Relaxed crystal structures

Sr2Zr7O16 (R-3), relaxed in HSE06:
{"group": "R-3", "cell": {"a": 6.397, "c": 26.764}, "sites": [["Sr", "6c", 0, 0, 0.3335], ["Zr", "3a", 0, 0, 0], ["Zr", "18f", 0.0015, 0.3712, 0.885], ["O", "6c", 0, 0, 0.2366], ["O", "6c", 0, 0, 0.4285], ["O", "18f", 0.0056, 0.2797, 0.9576], ["O", "18f", 0.0135, 0.2906, 0.1368]]}

Ba2SrWO6 (R-3), relaxed in HSE06:
{"group": "R-3", "cell": {"a": 6.115, "c": 14.613}, "sites": [["W", "3a", 0, 0, 0], ["Sr", "3b", 0, 0, 0.5], ["Ba", "6c", 0, 0, 0.2468], ["O", "18f", 0.2065, 0.2876, 0.0758]]}

Sr4Lu3F17 (R-3), relaxed in HSE06:
{"group": "R-3", "cell": {"a": 10.653, "c": 19.544}, "sites": [["Lu", "18f", 0.8056, 0.0514, 0.0852], ["Sr", "18f", 0.5232, 0.6316, 0.0829], ["Sr", "6c", 0, 0, 0.2362], ["F", "18f", 0.8363, 0.8717, 0.1198], ["F", "18f", 0.9004, 0.2028, 0.0001], ["F", "18f", 0.2523, 0.1929, 0.2051], ["F", "18f", 0.2919, 0.4103, 0.1244], ["F", "18f", 0.4705, 0.3754, 0.0487], ["F", "6c", 0, 0, 0.3622], ["F", "3a", 0, 0, 0], ["F", "3b", 0, 0, 0.5]]}

Sr2Hf7O16 (R-3), relaxed in HSE06:
{"group": "R-3", "cell": {"a": 6.375, "c": 26.675}, "sites": [["Sr", "6c", 0, 0, 0.3337], ["Hf", "3a", 0, 0, 0], ["Hf", "18f", 0.0022, 0.3699, 0.8848], ["O", "6c", 0, 0, 0.2361], ["O", "6c", 0, 0, 0.4296], ["O", "18f", 0.0053, 0.2786, 0.9575], ["O", "18f", 0.0129, 0.2873, 0.1367]]}

Sr2PbHf6O16 (R-3), relaxed in HSE06:
{"group": "R-3", "cell": {"a": 6.403, "c": 26.783}, "sites": [["Sr", "6c", 0, 0, 0.3339], ["Pb", "3a", 0, 0, 0], ["Hf", "18f", 0.0023, 0.3714, 0.8842], ["O", "6c", 0, 0, 0.2347], ["O", "6c", 0, 0, 0.4311], ["O", "18f", 0.0055, 0.2878, 0.9571], ["O", "18f", 0.0132, 0.2865, 0.1368]]}

Sr4PbO6 (R-3c), relaxed in HSE06:
{"group": "R-3c", "cell": {"a": 10.032, "c": 12.104}, "sites": [["Sr", "6a", 0, 0, 0.25], ["Pb", "6b", 0, 0, 0], ["Sr", "18e", 0.3574, 0, 0.25], ["O", "36f", 0.1901, 0.0308, 0.1052]]}

TlSr4Hf12TaO32 (R-3), relaxed in HSE06:
{"group": "R-3", "cell": {"a": 6.379, "c": 53.631}, "sites": [["Ta", "3a", 0, 0, 0], ["Tl", "3b", 0, 0, 0.5], ["Sr", "6c", 0, 0, 0.1671], ["Sr", "6c", 0, 0, 0.6668], ["Hf", "18f", 0.9973, 0.6291, 0.9425], ["Hf", "18f", 0.9976, 0.6315, 0.4419], ["O", "6c", 0, 0, 0.1151], ["O", "6c", 0, 0, 0.6199], ["O", "6c", 0, 0, 0.2177], ["O", "6c", 0, 0, 0.7131], ["O", "18f", 0.9944, 0.7349, 0.9796], ["O", "18f", 0.9947, 0.7009, 0.4776], ["O", "18f", 0.9863, 0.7096, 0.0668], ["O", "18f", 0.9881, 0.719, 0.5699]]}

TlSr4Hf12TaO32 (P-1), relaxed in HSE06:
{"group": "P-1", "cell": {"a": 12.775, "b": 6.386, "c": 9.633, "alpha": 70.67, "beta": 109.35, "gamma": 119.99}, "sites": [["Ta", "1a", 0, 0, 0], ["Tl", "1d", 0.5, 0, 0], ["Sr", "2i", 0.1674, 0.6659, 0.0019], ["Sr", "2i", 0.6658, 0.666, 0.0008], ["Hf", "2i", 0.943, 0.4839, 0.6521], ["Hf", "2i", 0.4439, 0.4879, 0.6552], ["Hf", "2i", 0.7568, 0.7507, 0.6506], ["Hf", "2i", 0.2577, 0.7447, 0.6569], ["Hf", "2i", 0.1243, 0.1108, 0.6521], ["Hf", "2i", 0.6286, 0.1156, 0.6558], ["O", "2i", 0.1152, 0.7623, 0.7096], ["O", "2i", 0.62, 0.7664, 0.7045], ["O", "2i", 0.2104, 0.5621, 0.2877], ["O", "2i", 0.7193, 0.5757, 0.2944], ["O", "2i", 0.9821, 0.3051, 0.874], ["O", "2i", 0.8484, 0.7862, 0.8732], ["O", "2i", 0.1068, 0.035, 0.8737], ["O", "2i", 0.4804, 0.3432, 0.8708], ["O", "2i", 0.3263, 0.7438, 0.8726], ["O", "2i", 0.629, 0.0415, 0.8717], ["O", "2i", 0.0755, 0.1472, 0.4137], ["O", "2i", 0.5739, 0.1511, 0.406], ["O", "2i", 0.927, 0.5912, 0.4115], ["O", "2i", 0.4225, 0.5872, 0.4089], ["O", "2i", 0.2044, 0.8481, 0.4089], ["O", "2i", 0.7062, 0.8533, 0.4107]]}

TlSr4Hf12TaO32 (P1), relaxed in HSE06:
{"group": "P1", "cell": {"a": 12.765, "b": 6.374, "c": 9.636, "alpha": 71.03, "beta": 109.22, "gamma": 120.15}, "sites": [["Ta", "1a", -0.0004, -0.0013, 0.0048], ["Hf", "1a", 0.5, -0.0002, -0.0001], ["Sr", "1a", 0.1675, 0.6699, 0.0001], ["Sr", "1a", 0.8322, 0.3346, 0.9982], ["Sr", "1a", 0.6665, 0.6671, 0.0022], ["Sr", "1a", 0.3337, 0.3345, 0.9992], ["Tl", "1a", 0.9454, 0.4605, 0.6617], ["Hf", "1a", 0.0567, 0.5152, 0.3441], ["Hf", "1a", 0.4433, 0.4838, 0.6559], ["Hf", "1a", 0.5562, 0.5142, 0.3453], ["Hf", "1a", 0.7571, 0.7532, 0.6529], ["Hf", "1a", 0.2438, 0.2503, 0.348], ["Hf", "1a", 0.2587, 0.7468, 0.6538], ["Hf", "1a", 0.7431, 0.2557, 0.3444], ["Hf", "1a", 0.1235, 0.1109, 0.6526], ["Hf", "1a", 0.8764, 0.8849, 0.3532], ["Hf", "1a", 0.6246, 0.1154, 0.6541], ["Hf", "1a", 0.3728, 0.8867, 0.3439], ["O", "1a", 0.1208, 0.7677, 0.7133], ["O", "1a", 0.8821, 0.2349, 0.2863], ["O", "1a", 0.6177, 0.762, 0.7126], ["O", "1a", 0.381, 0.2379, 0.2879], ["O", "1a", 0.212, 0.5665, 0.2823], ["O", "1a", 0.7818, 0.4369, 0.7156], ["O", "1a", 0.7154, 0.5726, 0.2899], ["O", "1a", 0.2866, 0.4236, 0.7182], ["O", "1a", 0.9855, 0.3048, 0.9009], ["O", "1a", 0.0185, 0.6911, 0.124], ["O", "1a", 0.8469, 0.7904, 0.8755], ["O", "1a", 0.1557, 0.2099, 0.1294], ["O", "1a", 0.106, 0.041, 0.8731], ["O", "1a", 0.8913, 0.9542, 0.1312], ["O", "1a", 0.482, 0.3195, 0.8734], ["O", "1a", 0.5191, 0.6797, 0.1275], ["O", "1a", 0.3394, 0.768, 0.8727], ["O", "1a", 0.661, 0.2339, 0.1271], ["O", "1a", 0.6157, 0.0372, 0.8736], ["O", "1a", 0.3834, 0.9616, 0.1263], ["O", "1a", 0.0761, 0.1449, 0.4105], ["O", "1a", 0.9245, 0.8978, 0.5853], ["O", "1a", 0.5724, 0.1521, 0.407], ["O", "1a", 0.4244, 0.8465, 0.5894], ["O", "1a", 0.9251, 0.5903, 0.4014], ["O", "1a", 0.0891, 0.4275, 0.5802], ["O", "1a", 0.4216, 0.586, 0.4105], ["O", "1a", 0.5717, 0.4094, 0.5874], ["O", "1a", 0.209, 0.8529, 0.4068], ["O", "1a", 0.7809, 0.1432, 0.5869], ["O", "1a", 0.704, 0.8494, 0.4109], ["O", "1a", 0.2941, 0.1487, 0.588]]}
